Relaxed structures from a DFT study of interstitial As in InAl7N8 (Cm)

They can include metastable forms and reference structures, such as a clean host or a free molecule. Learned potentials proposed many of the starting structures, and made any amorphous part.

A periodic cell (Al28AsIn4N32, charge -1), relaxed in HSE06:
65
Lattice="-5.0701 6.3149 5.4776 5.0701 6.3149 -5.4776 -5.1002 6.3149 -5.4806" pbc="T T T"
Al 0.009 10.992 -8.107
Al -2.521 12.622 -7.456
N -0.719 9.417 -7.399
Al -2.613 9.407 -7.295
N -0.601 12.622 -7.325
Al -2.612 15.838 -7.294
N -2.907 12.622 -5.569
N -2.974 6.307 -5.471
In 4.878 6.307 -5.456
In 0.075 9.28 -5.459
Al -5.081 9.54 -5.479
N -3.182 9.48 -5.52
In -5.004 12.622 -5.493
Al -0.023 12.622 -5.479
Al -5.081 15.704 -5.479
N -3.183 15.764 -5.52
Al -0.881 6.307 -5.361
N 2.183 9.468 -5.448
Al -2.474 11.005 -4.683
Al -2.475 14.239 -4.684
N 2.822 6.307 -4.64
N -0.604 11.099 -4.556
N -5.751 10.976 -4.494
N -5.751 14.269 -4.494
Al -2.789 7.971 -4.45
N -5.482 8.132 -4.403
N -5.483 17.112 -4.403
N -0.946 7.871 -4.343
Al 2.77 8.066 -4.336
N -3.158 10.967 -2.928
N -3.159 14.276 -2.928
Al -0.013 11.03 -2.789
N 1.867 4.644 -2.666
Al -0.056 4.725 -2.725
Al -0.056 7.89 -2.725
N 1.867 7.971 -2.666
Al -5.106 11.053 -2.745
Al -5.106 14.192 -2.745
N -3.198 4.7 -2.592
Al -5.061 7.938 -2.629
N -3.197 7.913 -2.592
Al -2.516 12.622 -2.274
N -0.658 12.622 -2.043
N -0.681 6.307 -1.941
N -5.789 9.513 -1.921
Al -7.719 12.622 -1.911
N -5.849 12.622 -1.914
Al -2.486 3.106 -1.828
N -0.588 3.122 -1.816
Al -2.571 6.307 -1.796
Al -2.486 9.508 -1.828
N -0.588 9.492 -1.816
As -3.7 12.624 -0.328
N -3.149 6.307 0.022
N -2.887 9.461 0.03
In -4.995 9.65 0.018
Al -2.52 4.76 0.927
N -5.675 7.831 0.922
Al -2.52 7.855 0.927
Al -7.859 10.958 1.028
Al -2.3 10.864 1.141
N -6.016 11.058 1.135
N -3.196 4.737 2.717
Al -5.083 7.9 2.688
N -3.196 7.878 2.717

A periodic cell (Al28AsIn4N32, charge -3), relaxed in HSE06:
65
Lattice="-5.0701 6.3149 5.4776 5.0701 6.3149 -5.4776 -5.1002 6.3149 -5.4806" pbc="T T T"
Al -0.057 11.033 -8.212
N -0.752 9.532 -7.407
N -0.642 12.562 -7.257
Al -2.64 9.434 -7.229
Al -2.552 12.651 -7.242
In -0.034 9.379 -5.465
N 2.066 9.438 -5.466
N 1.806 6.283 -5.433
N -3.089 6.441 -5.4
N -3.223 9.451 -5.374
N -3.001 12.531 -5.391
Al -0.071 12.55 -5.432
As -3.506 15.688 -5.393
Al -5.183 9.427 -5.319
In -5.11 12.674 -5.301
Al 2.477 7.831 -4.525
N -5.818 7.877 -4.513
Al -2.577 7.902 -4.474
Al -2.613 10.98 -4.456
N -0.74 11.087 -4.473
N -0.715 7.71 -4.441
N -5.825 10.927 -4.377
Al -2.439 13.978 -4.353
N -6.035 14.272 -4.408
N -6.021 17.306 -4.379
N -0.476 4.833 -4.165
Al -5.091 7.703 -2.805
Al -5.077 14.4 -2.822
N -3.191 4.752 -2.667
N -3.206 7.815 -2.703
N 1.869 7.846 -2.74
Al -0.053 7.856 -2.68
N -3.303 11.038 -2.675
Al -0.1 11.008 -2.726
N -3.139 14.219 -2.639
Al -0.002 4.745 -2.471
N 1.873 4.735 -2.537
Al -5.268 11.068 -2.512
N -5.627 9.208 -2.105
Al -2.738 9.438 -1.861
N -0.838 9.448 -1.892
Al -7.477 9.614 -1.937
N -0.811 12.57 -1.949
N -5.554 12.947 -1.942
Al -2.513 3.178 -1.816
Al -2.601 6.292 -1.772
N -0.714 6.334 -1.784
Al -2.721 12.595 -1.758
N -0.609 3.123 -1.686
Al -7.47 12.518 -1.72
N -6.484 11.086 -0.922
Al -5.245 12.494 -0.061
N -3.234 6.274 0.034
N -3.014 9.449 0.048
In -5.249 9.485 -0.019
Al -0.776 9.463 0.034
In -0.027 12.486 -0.019
Al -2.596 4.717 0.942
Al -7.393 11.216 0.883
N -5.655 7.717 1.071
Al -2.758 7.812 1.066
Al -2.794 11.086 1.075
N -3.293 4.759 2.658
Al -5.119 7.841 2.865
N -3.246 7.849 2.887

A periodic cell (Al28AsIn4N32, charge -2, net moment 1 μB), relaxed in HSE06:
65
Lattice="-5.0701 6.3149 5.4776 5.0701 6.3149 -5.4776 -5.1002 6.3149 -5.4806" pbc="T T T"
Al 0.008 10.989 -8.099
Al -2.521 12.622 -7.452
N -0.738 9.42 -7.404
Al -2.623 9.41 -7.297
N -0.599 12.622 -7.325
Al -2.623 15.834 -7.297
N -2.897 12.622 -5.576
In 0.093 9.263 -5.468
Al -5.092 9.542 -5.477
N -3.19 9.484 -5.521
In -4.997 12.622 -5.493
Al -0.026 12.622 -5.477
Al -5.092 15.702 -5.477
N -3.189 15.761 -5.521
Al -0.89 6.307 -5.353
N 2.225 9.469 -5.443
N 2.823 6.307 -4.66
Al -2.471 11.009 -4.682
Al -2.471 14.235 -4.682
N -0.602 11.092 -4.563
N -5.745 10.98 -4.485
N -5.745 14.264 -4.485
Al -2.804 7.968 -4.448
N -5.467 8.125 -4.4
N -5.468 17.119 -4.399
N -0.962 7.869 -4.339
Al 2.783 8.067 -4.329
N -3.158 10.959 -2.926
N -3.159 14.286 -2.926
Al -0.017 11.027 -2.797
Al -0.059 4.726 -2.732
N 1.865 4.653 -2.668
Al -0.059 7.888 -2.732
N 1.865 7.962 -2.668
Al -5.106 11.051 -2.735
Al -5.106 14.194 -2.735
N -3.2 4.699 -2.584
Al -5.062 7.94 -2.621
N -3.2 7.916 -2.584
Al -2.524 12.622 -2.293
N -0.67 12.622 -2.059
N -0.685 6.307 -1.94
N -5.808 9.509 -1.927
Al -7.726 12.622 -1.905
N -5.856 12.622 -1.909
Al -2.485 3.107 -1.821
N -0.584 3.124 -1.82
Al -2.572 6.307 -1.797
Al -2.485 9.508 -1.821
N -0.584 9.49 -1.819
As -3.711 12.622 -0.336
N -3.146 6.307 0.027
N -2.845 9.461 0.035
In -4.978 9.666 0.01
N -8.04 12.622 0.003
In -0.186 12.622 0.004
Al -2.513 4.758 0.934
N -5.672 7.837 0.915
Al -2.513 7.857 0.934
Al -7.874 10.961 1.029
Al -2.287 10.863 1.148
N -6.032 11.061 1.138
N -3.201 4.739 2.718
Al -5.087 7.902 2.68
N -3.201 7.876 2.718

A periodic cell (Al28AsIn4N32, charge +5), relaxed in DD-RSH-CAM:
65
Lattice="-5.0701 6.3149 5.4776 5.0701 6.3149 -5.4776 -5.1002 6.3149 -5.4806" pbc="T T T"
Al 0.043 10.979 -8.151
N -0.712 9.466 -7.391
Al -2.572 9.406 -7.252
N -0.647 12.629 -7.263
Al 2.566 9.411 -7.241
As -2.459 12.628 -7.231
N -2.803 6.314 -5.473
N -2.957 12.629 -5.525
In 0.048 9.44 -5.438
N 2.143 9.443 -5.423
Al -5.043 9.477 -5.397
N -3.103 9.478 -5.426
In -5.107 12.629 -5.42
Al -5.042 15.78 -5.397
N -3.103 15.779 -5.426
N 2.137 6.314 -5.303
Al 2.779 7.952 -4.571
N -5.718 10.923 -4.462
Al -2.498 11.026 -4.473
Al -2.498 14.231 -4.473
N -5.718 14.335 -4.462
N -0.559 7.693 -4.381
Al -2.579 7.948 -4.429
N -5.573 7.996 -4.422
N -0.646 11.135 -4.449
N -5.572 17.262 -4.422
Al 0.864 6.314 -3.969
N 1.898 4.918 -2.717
N 1.9 7.712 -2.714
Al -5.027 7.963 -2.674
Al -5.09 11.033 -2.721
N -3.175 11.061 -2.685
Al -0.018 11.08 -2.706
Al -5.09 14.225 -2.721
N -3.175 14.197 -2.686
N -3.125 4.71 -2.635
N -3.124 7.917 -2.634
Al -0.189 4.635 -2.547
Al -0.19 7.993 -2.547
Al -7.678 12.629 -2.001
N -0.648 6.314 -1.942
N -5.781 9.477 -1.913
N -5.766 12.629 -1.926
N -0.672 12.629 -1.915
Al -2.576 6.313 -1.763
Al -7.642 9.536 -1.775
Al -2.504 9.532 -1.764
Al -2.577 12.629 -1.773
N -0.58 3.087 -1.734
N -0.58 9.54 -1.734
Al -5.985 12.629 -0.137
In -5.022 9.502 0.039
In -10.062 12.629 -0.007
Al -5.051 6.314 0.144
N -3.125 6.314 0.056
N -2.927 9.5 0.054
Al -2.29 10.99 0.906
Al -2.499 4.715 0.957
N -5.716 7.807 1.029
Al -2.499 7.913 0.957
Al -7.648 10.995 1.048
N -5.628 11.25 1.097
N -3.186 4.707 2.747
N -3.186 7.921 2.748
Al -5.088 7.863 2.772

A periodic cell (Al28AsIn4N32, charge +4, net moment 1 μB), relaxed in DD-RSH-CAM:
65
Lattice="-5.0701 6.3149 5.4776 5.0701 6.3149 -5.4776 -5.1002 6.3149 -5.4806" pbc="T T T"
Al 0.07 10.991 -8.133
N -0.723 9.474 -7.395
Al -2.604 9.431 -7.286
Al -2.603 15.827 -7.284
Al 2.565 9.409 -7.243
As -2.369 12.626 -7.235
N -0.427 12.632 -7.186
In -5.021 6.314 -5.459
N -2.821 6.315 -5.48
In -5.081 12.629 -5.454
N -2.93 12.63 -5.499
In 0.042 9.444 -5.441
Al -5.051 9.472 -5.389
N -3.112 9.488 -5.433
N 2.139 9.462 -5.438
Al -5.051 15.787 -5.389
N -3.112 15.771 -5.432
N 2.112 6.313 -5.283
Al 2.736 7.973 -4.542
N -5.706 10.932 -4.467
Al -2.494 11.038 -4.469
Al -2.494 14.221 -4.468
N -5.706 14.326 -4.467
N -0.595 7.702 -4.399
N -5.598 7.998 -4.398
Al -2.572 7.955 -4.45
N -0.635 11.139 -4.436
N -5.598 17.26 -4.397
Al 0.861 6.311 -3.908
N 1.776 4.76 -2.798
N 1.784 7.859 -2.791
N -3.098 4.699 -2.651
N -3.096 7.929 -2.652
Al -4.999 7.955 -2.656
Al -5.094 11.03 -2.721
N -3.179 11.061 -2.678
Al -0.015 11.085 -2.694
Al -5.094 14.229 -2.721
N -3.18 14.197 -2.677
Al -0.186 4.593 -2.573
Al -0.183 8.032 -2.571
N -0.622 6.313 -1.983
Al -7.68 12.628 -1.988
N -5.792 9.471 -1.917
N -5.767 12.629 -1.925
N -0.682 12.628 -1.9
Al -2.566 6.314 -1.776
Al -2.503 9.534 -1.767
Al -2.59 12.629 -1.752
N -0.597 3.066 -1.72
N -0.595 9.56 -1.72
Al -5.977 12.629 -0.133
In -5.028 9.499 0.036
N -2.93 9.479 0.037
N -3.07 6.314 0.068
Al -4.996 6.315 0.162
Al -2.335 10.967 0.934
Al -2.485 4.72 0.959
N -5.705 7.805 1.042
Al -2.484 7.908 0.958
Al -7.644 10.989 1.028
N -5.668 11.24 1.077
N -3.183 4.721 2.747
N -3.183 7.905 2.747
Al -5.085 7.858 2.784

A periodic cell (Al28AsIn4N32, charge +3), relaxed in DD-RSH-CAM:
65
Lattice="-5.0701 6.3149 5.4776 5.0701 6.3149 -5.4776 -5.1002 6.3149 -5.4806" pbc="T T T"
Al -1.009 11.065 -8.143
N -0.865 9.411 -7.388
N -0.711 12.657 -7.267
Al -2.613 15.825 -7.308
Al -2.742 9.347 -7.209
Al -2.617 12.79 -7.212
N -2.923 6.308 -5.47
Al 0.054 6.423 -5.503
N 1.929 6.422 -5.504
In 0.006 9.486 -5.499
N 2.114 9.475 -5.483
Al -0.035 12.555 -5.465
Al -5.11 9.459 -5.375
N -3.196 9.461 -5.393
N -3.024 12.662 -5.421
N -2.798 15.887 -5.284
N -0.668 7.792 -4.479
Al -2.539 7.893 -4.529
Al 2.551 7.928 -4.51
N -5.756 7.967 -4.472
N -5.771 10.94 -4.464
Al -2.564 11.051 -4.528
N -0.695 11.14 -4.47
Al -2.368 14.102 -4.491
N -5.925 14.255 -4.454
N -5.94 17.3 -4.502
As -3.968 16.126 -3.846
N -2.868 4.619 -2.878
Al 0.076 4.757 -2.662
N 2.052 4.779 -2.653
N -3.23 7.844 -2.742
Al -5.14 7.871 -2.742
Al -0.058 7.89 -2.731
N 1.852 7.942 -2.689
Al -5.126 11.037 -2.736
N -3.227 11.059 -2.734
Al -0.054 11.05 -2.724
Al -5.226 14.195 -2.725
N -3.154 14.283 -2.742
N -0.699 6.296 -1.967
N -5.794 9.459 -1.972
Al -2.624 9.454 -1.983
N -0.709 9.46 -1.863
N -0.721 12.604 -1.932
N -0.452 3.139 -1.79
Al -2.599 6.296 -1.845
Al -7.588 12.593 -1.826
N -5.673 12.618 -1.819
Al -2.589 12.617 -1.834
Al -2.32 3.107 -1.734
In -5.062 9.398 -0.052
N -3.189 6.232 -0.026
In -0.033 6.326 0.019
N -2.905 9.442 -0.036
Al -0.969 9.434 -0.032
In -10.122 12.601 0.009
Al -2.819 11.148 0.886
Al -7.158 11.247 0.883
Al -2.538 4.706 0.963
N -5.609 7.728 1.023
Al -2.684 7.757 0.988
N -5.335 11.192 0.984
N -3.198 4.741 2.778
Al -5.065 7.816 2.792
N -3.201 7.811 2.793

A periodic cell (Al28AsIn4N32, charge +2, net moment 1 μB), relaxed in DD-RSH-CAM:
65
Lattice="-5.0701 6.3149 5.4776 5.0701 6.3149 -5.4776 -5.1002 6.3149 -5.4806" pbc="T T T"
Al -1.06 11.069 -8.173
N -0.855 9.427 -7.408
N -0.721 12.651 -7.263
Al -2.738 9.345 -7.203
Al -2.631 12.786 -7.189
N -2.881 6.317 -5.482
Al 0.049 6.467 -5.536
N 1.893 6.455 -5.514
In 0.012 9.491 -5.515
N 2.12 9.472 -5.494
Al -0.038 12.539 -5.459
Al -5.115 9.446 -5.383
N -3.195 9.457 -5.385
N -3.026 12.671 -5.395
In -5.04 18.837 -5.42
N -0.668 7.807 -4.469
N -5.744 7.946 -4.484
Al -2.537 7.896 -4.526
Al 2.557 7.917 -4.524
N -5.761 10.942 -4.474
Al -2.566 11.049 -4.517
N -0.694 11.125 -4.458
N -5.949 14.277 -4.45
Al -2.37 14.111 -4.444
As -3.945 16.312 -4.075
N -2.789 4.612 -2.89
Al -5.135 7.857 -2.753
Al -5.137 14.253 -2.765
N -3.227 7.823 -2.747
Al -0.055 7.901 -2.715
N 1.86 7.942 -2.688
Al -5.106 11.049 -2.745
N -3.213 11.041 -2.724
Al -0.046 11.035 -2.707
N -3.127 14.204 -2.703
Al 0.057 4.743 -2.62
N 1.996 4.775 -2.583
N -0.693 6.305 -1.954
Al -2.641 9.432 -1.962
N -5.757 9.458 -2.005
Al -2.591 6.273 -1.856
N -5.66 12.644 -1.85
N -0.695 12.576 -1.895
Al -2.358 3.079 -1.78
N -0.468 3.116 -1.784
Al -7.638 9.505 -1.836
N -0.718 9.46 -1.827
Al -7.568 12.604 -1.842
Al -2.572 12.603 -1.812
In -5.118 9.358 -0.051
N -3.189 6.215 -0.032
In -0.037 6.355 0.034
N -2.968 9.406 -0.042
Al -1.035 9.492 0.02
N -7.671 9.538 0.154
Al -2.994 11.164 0.906
Al -7.075 11.271 0.881
Al -2.53 4.697 0.954
Al -2.706 7.753 0.986
N -1.118 11.066 0.976
N -5.242 11.203 0.984
N -5.595 7.688 1.053
N -3.182 4.733 2.776
Al -5.065 7.793 2.82
N -3.205 7.811 2.799

A periodic cell (Al28AsIn4N32, charge +1, net moment 2 μB), relaxed in DD-RSH-CAM:
65
Lattice="-5.0701 6.3149 5.4776 5.0701 6.3149 -5.4776 -5.1002 6.3149 -5.4806" pbc="T T T"
Al 0.021 11.006 -8.118
N -0.719 9.434 -7.416
Al -2.61 9.417 -7.281
Al -2.513 12.622 -7.345
N -0.595 12.622 -7.309
Al -2.61 15.827 -7.281
In 4.966 6.308 -5.467
In 0.033 9.367 -5.466
Al -5.083 9.515 -5.477
N -3.177 9.467 -5.494
In -5.051 12.622 -5.492
N -2.945 12.622 -5.503
Al -0.027 12.622 -5.46
Al -5.083 15.73 -5.477
N -3.177 15.777 -5.493
Al -0.973 6.307 -5.429
N 2.151 9.419 -5.445
N 2.652 6.307 -4.738
Al -2.51 11.002 -4.655
Al -2.51 14.242 -4.655
N -5.762 10.948 -4.504
N -0.643 11.124 -4.517
N -5.762 14.297 -4.504
N -0.851 7.831 -4.396
Al -2.719 7.976 -4.442
N -5.527 8.081 -4.417
N -5.527 17.164 -4.417
Al 2.78 8.087 -4.29
N -3.172 10.988 -2.866
N -3.173 14.257 -2.867
Al -5.135 11.035 -2.765
Al 0.004 11.018 -2.776
Al -5.135 14.209 -2.765
Al -0.035 4.741 -2.724
Al -0.034 7.873 -2.725
N -3.179 4.696 -2.615
N 1.897 4.679 -2.643
Al -5.049 7.923 -2.64
N -3.179 7.918 -2.614
N 1.897 7.937 -2.643
Al -2.422 12.622 -2.382
N -0.685 6.307 -1.953
Al -7.73 12.622 -1.956
N -0.621 12.622 -2.025
N -5.789 9.495 -1.938
N -5.852 12.622 -1.914
Al -2.476 3.115 -1.817
N -0.579 3.135 -1.821
Al -2.568 6.307 -1.8
Al -2.475 9.499 -1.817
N -0.578 9.48 -1.821
As -3.704 12.623 -0.402
N -3.152 6.308 0.022
N -2.919 9.511 0.032
In -5.037 9.562 0.012
N -8.013 12.622 -0.001
Al -2.527 4.742 0.917
Al -2.528 7.873 0.918
N -5.713 7.805 0.96
Al -7.789 10.954 1.035
N -5.92 11.099 1.082
Al -2.291 10.842 1.187
N -3.188 4.718 2.711
Al -5.066 7.912 2.701
N -3.188 7.896 2.712

A periodic cell (Al28AsIn4N32, net moment 1 μB), relaxed in DD-RSH-CAM:
65
Lattice="-5.0701 6.3149 5.4776 5.0701 6.3149 -5.4776 -5.1002 6.3149 -5.4806" pbc="T T T"
Al 0.023 10.999 -8.108
N -0.72 9.426 -7.408
Al -2.518 12.622 -7.382
Al -2.614 9.412 -7.287
N -0.598 12.622 -7.313
Al -2.614 15.833 -7.287
In 4.899 6.307 -5.465
In 0.036 9.341 -5.459
Al -5.079 9.52 -5.476
N -3.178 9.471 -5.507
In -5.038 12.622 -5.492
N -2.935 12.622 -5.527
Al -0.027 12.622 -5.468
Al -5.079 15.724 -5.475
N -3.178 15.774 -5.507
Al -0.899 6.307 -5.385
N 2.157 9.413 -5.446
N 2.769 6.307 -4.742
Al -2.498 11.003 -4.666
Al -2.498 14.242 -4.666
N -5.767 10.954 -4.509
N -0.629 11.118 -4.533
N -5.767 14.29 -4.509
N -0.895 7.857 -4.365
Al -2.748 7.968 -4.449
N -5.497 8.109 -4.399
N -5.496 17.135 -4.399
Al 2.791 8.06 -4.294
N -3.173 10.967 -2.905
N -3.174 14.278 -2.905
Al -5.127 11.037 -2.769
Al -0.006 11.029 -2.78
Al -5.127 14.207 -2.769
Al -0.044 4.731 -2.722
Al -0.044 7.884 -2.722
N -3.183 4.7 -2.602
N 1.886 4.666 -2.648
Al -5.047 7.93 -2.631
N -3.183 7.915 -2.602
N 1.886 7.949 -2.648
Al -2.485 12.622 -2.335
N -0.682 6.307 -1.95
N -0.648 12.622 -2.043
N -5.79 9.503 -1.931
Al -7.714 12.622 -1.93
N -5.84 12.622 -1.922
Al -2.48 3.11 -1.826
N -0.583 3.125 -1.816
Al -2.567 6.307 -1.799
Al -2.48 9.505 -1.826
N -0.583 9.489 -1.816
As -3.686 12.622 -0.378
N -3.151 6.307 0.022
N -2.913 9.516 0.032
In -5.033 9.589 0.019
N -8.017 12.622 0.002
Al -2.532 4.74 0.919
N -5.699 7.811 0.944
Al -2.532 7.875 0.919
Al -7.818 10.961 1.029
N -5.965 11.073 1.112
Al -2.279 10.869 1.183
N -3.192 4.728 2.713
Al -5.076 7.9 2.697
N -3.192 7.887 2.713

A periodic cell (Al28AsIn4N32, charge -1), relaxed in DD-RSH-CAM:
65
Lattice="-5.0701 6.3149 5.4776 5.0701 6.3149 -5.4776 -5.1002 6.3149 -5.4806" pbc="T T T"
Al 0.01 10.991 -8.111
N -0.721 9.418 -7.403
Al -2.519 12.622 -7.449
Al -2.614 9.408 -7.294
N -0.599 12.622 -7.326
Al -2.614 15.837 -7.294
N -2.91 12.622 -5.565
N -2.968 6.307 -5.471
In 4.875 6.307 -5.454
In 0.071 9.284 -5.461
Al -5.081 9.537 -5.475
N -3.182 9.479 -5.519
In -5.01 12.623 -5.493
Al -0.023 12.623 -5.477
Al -5.081 15.708 -5.475
N -3.182 15.765 -5.519
Al -0.879 6.307 -5.36
N 2.184 9.467 -5.445
Al -2.477 11.005 -4.682
Al -2.477 14.239 -4.682
N 2.82 6.307 -4.639
N -0.608 11.102 -4.553
Al -2.78 7.972 -4.45
N -5.752 10.972 -4.495
N -5.751 14.272 -4.495
N -5.488 8.131 -4.404
N -5.489 17.113 -4.404
N -0.942 7.868 -4.343
Al 2.768 8.062 -4.335
N -3.158 10.968 -2.929
N -3.158 14.275 -2.929
Al -0.012 11.031 -2.789
N 1.868 4.645 -2.665
Al -0.058 4.726 -2.724
Al -0.058 7.889 -2.724
N 1.868 7.97 -2.665
Al -5.109 11.05 -2.748
Al -5.109 14.194 -2.748
N -3.199 4.699 -2.595
Al -5.06 7.939 -2.634
N -3.198 7.914 -2.595
Al -2.513 12.622 -2.282
N -0.657 12.622 -2.045
N -0.684 6.307 -1.944
N -5.79 9.511 -1.925
Al -7.715 12.622 -1.912
N -5.849 12.622 -1.917
Al -2.485 3.107 -1.826
N -0.588 3.123 -1.815
Al -2.574 6.307 -1.798
Al -2.485 9.507 -1.826
N -0.588 9.492 -1.815
As -3.691 12.624 -0.325
N -3.147 6.307 0.022
N -2.886 9.462 0.033
In -4.998 9.646 0.017
Al -2.519 4.758 0.928
N -5.678 7.828 0.924
Al -2.518 7.857 0.928
Al -7.85 10.958 1.027
Al -2.303 10.868 1.142
N -6.012 11.061 1.135
N -3.196 4.737 2.717
Al -5.082 7.898 2.688
N -3.196 7.878 2.717

A periodic cell (Al28AsIn4N32, charge -3), relaxed in DD-RSH-CAM:
65
Lattice="-5.0701 6.3149 5.4776 5.0701 6.3149 -5.4776 -5.1002 6.3149 -5.4806" pbc="T T T"
Al -0.062 11.033 -8.208
N -0.753 9.53 -7.409
N -0.643 12.564 -7.257
Al -2.641 9.435 -7.232
Al -2.553 12.646 -7.241
In -0.036 9.38 -5.466
N 2.066 9.436 -5.465
N 1.81 6.282 -5.433
N -3.086 6.445 -5.4
N -3.222 9.452 -5.374
N -3.001 12.527 -5.39
Al -0.071 12.551 -5.431
As -3.495 15.686 -5.392
Al -5.185 9.427 -5.32
In -5.115 12.672 -5.304
Al 2.479 7.832 -4.525
N -5.817 7.882 -4.507
Al -2.579 7.903 -4.473
Al -2.611 10.979 -4.457
N -0.74 11.089 -4.471
N -0.719 7.711 -4.441
N -5.828 10.924 -4.377
N -6.034 14.275 -4.406
N -6.019 17.304 -4.379
Al -2.436 13.964 -4.345
N -0.479 4.836 -4.171
Al -5.093 7.711 -2.799
Al -5.083 14.395 -2.817
N -3.194 4.752 -2.663
N -3.209 7.816 -2.703
N 1.868 7.843 -2.742
Al -0.055 7.853 -2.682
N -3.301 11.037 -2.674
Al -0.099 11.01 -2.727
N -3.141 14.215 -2.637
Al -0.004 4.744 -2.481
N 1.869 4.735 -2.541
Al -5.267 11.067 -2.512
N -5.627 9.212 -2.102
Al -2.734 9.437 -1.861
N -0.837 9.448 -1.89
Al -7.472 9.619 -1.944
N -0.808 12.57 -1.949
N -5.556 12.944 -1.941
Al -2.514 3.175 -1.814
Al -2.603 6.293 -1.772
N -0.717 6.33 -1.789
Al -2.717 12.593 -1.757
N -0.61 3.124 -1.689
Al -7.468 12.516 -1.717
N -6.481 11.088 -0.923
Al -5.244 12.496 -0.061
N -3.234 6.275 0.035
N -3.013 9.45 0.048
In -5.253 9.489 -0.019
Al -0.78 9.462 0.037
In -0.028 12.492 -0.015
Al -2.597 4.716 0.94
Al -7.389 11.227 0.881
N -5.656 7.715 1.071
Al -2.753 7.813 1.065
Al -2.788 11.086 1.073
N -3.291 4.758 2.655
Al -5.117 7.84 2.863
N -3.246 7.851 2.884

A periodic cell (Al28AsIn4N32, charge -2, net moment 1 μB), relaxed in DD-RSH-CAM:
65
Lattice="-5.0701 6.3149 5.4776 5.0701 6.3149 -5.4776 -5.1002 6.3149 -5.4806" pbc="T T T"
Al 0.009 10.988 -8.104
N -0.735 9.42 -7.404
Al -2.519 12.622 -7.444
Al -2.622 9.411 -7.297
N -0.597 12.622 -7.325
Al -2.622 15.833 -7.297
N -2.901 12.622 -5.573
In 4.883 6.307 -5.468
In 0.086 9.271 -5.466
Al -5.09 9.538 -5.474
N -3.187 9.482 -5.52
In -5.004 12.623 -5.493
Al -0.027 12.622 -5.475
Al -5.09 15.706 -5.474
N -3.187 15.762 -5.52
Al -0.884 6.307 -5.354
N 2.215 9.466 -5.441
N 2.821 6.307 -4.658
Al -2.475 11.01 -4.681
Al -2.475 14.234 -4.681
N -0.606 11.096 -4.557
N -5.748 10.975 -4.488
N -5.748 14.27 -4.488
Al -2.79 7.969 -4.449
N -5.476 8.127 -4.4
N -5.477 17.117 -4.4
N -0.953 7.866 -4.34
Al 2.779 8.062 -4.329
N -3.159 10.96 -2.928
N -3.16 14.284 -2.928
Al -0.017 11.03 -2.794
Al -0.06 4.728 -2.729
N 1.868 4.653 -2.667
Al -0.059 7.887 -2.729
N 1.868 7.962 -2.667
Al -5.109 11.05 -2.741
Al -5.11 14.194 -2.741
N -3.201 4.697 -2.589
Al -5.061 7.942 -2.627
N -3.201 7.917 -2.589
Al -2.521 12.622 -2.3
N -0.668 12.622 -2.057
N -0.689 6.307 -1.943
N -5.805 9.51 -1.927
Al -7.723 12.622 -1.908
N -5.857 12.622 -1.915
Al -2.485 3.107 -1.82
N -0.585 3.125 -1.818
Al -2.576 6.307 -1.798
Al -2.485 9.508 -1.82
N -0.585 9.489 -1.818
As -3.7 12.622 -0.335
N -3.145 6.307 0.027
N -2.855 9.463 0.036
In -4.984 9.658 0.012
N -8.029 12.622 0.003
Al -2.513 4.755 0.933
N -5.676 7.833 0.92
Al -2.513 7.86 0.933
Al -7.86 10.961 1.028
Al -2.291 10.867 1.148
N -6.023 11.063 1.138
N -3.201 4.738 2.718
Al -5.087 7.9 2.683
N -3.201 7.877 2.718

A periodic cell (Al28AsIn4N32, charge +4, atomic moments summing to 0.8 μB), relaxed in r2SCAN:
65
Lattice="-5.0701 6.3149 5.4776 5.0701 6.3149 -5.4776 -5.1002 6.3149 -5.4806" pbc="T T T"
Al -0.201 11.2 -8.048
N -0.631 9.474 -7.462
Al -2.575 9.473 -7.261
Al -2.522 12.695 -7.248
N -0.613 12.729 -7.193
Al -2.617 15.788 -7.224
N 2.154 9.472 -5.457
In -5.041 6.291 -5.448
N -2.943 6.314 -5.443
Al 0.039 6.314 -5.388
N 1.975 6.33 -5.435
N -3.076 9.474 -5.417
In 0.005 9.473 -5.445
N -2.944 12.634 -5.442
In -5.041 12.656 -5.448
Al -5 9.473 -5.317
N -2.981 15.789 -5.286
Al -2.348 14.127 -4.552
N -0.624 7.771 -4.463
Al -2.502 7.882 -4.516
Al 2.585 7.873 -4.455
Al -2.502 11.065 -4.515
N -0.624 11.175 -4.463
N -5.725 7.987 -4.442
N -5.725 10.959 -4.442
N -5.679 14.391 -4.398
N -5.68 17.186 -4.399
Al -4.234 15.789 -3.9
N -3.31 4.72 -2.811
N -3.306 14.23 -2.808
Al 0.093 4.792 -2.653
N 1.994 4.774 -2.653
Al -5.105 7.931 -2.699
N -3.206 7.878 -2.731
Al -0.013 7.872 -2.714
N 1.896 7.906 -2.671
Al -5.105 11.016 -2.699
N -3.206 11.069 -2.731
Al -0.013 11.074 -2.714
Al -5.269 14.062 -2.569
Al -2.6 9.473 -1.991
N -0.713 6.306 -1.92
N -5.78 9.473 -1.906
N -0.681 9.473 -1.925
N -0.712 12.639 -1.92
Al -2.593 6.348 -1.813
Al -7.591 12.567 -1.772
Al -2.592 12.598 -1.812
As -2.353 3.16 -1.737
N -0.388 3.157 -1.708
N -5.682 12.533 -1.716
Al -0.877 9.473 -0.129
N -3.095 6.301 0.042
In -4.997 9.473 0.011
N -2.802 9.473 -0.011
Al -5.031 6.318 0.089
Al -7.418 11.136 0.925
Al -2.484 4.757 1.022
Al -2.552 7.836 1.023
Al -2.552 11.11 1.024
N -5.58 7.793 1.083
N -5.581 11.154 1.083
N -3.173 4.726 2.806
Al -4.976 7.838 2.824
N -3.075 7.857 2.824
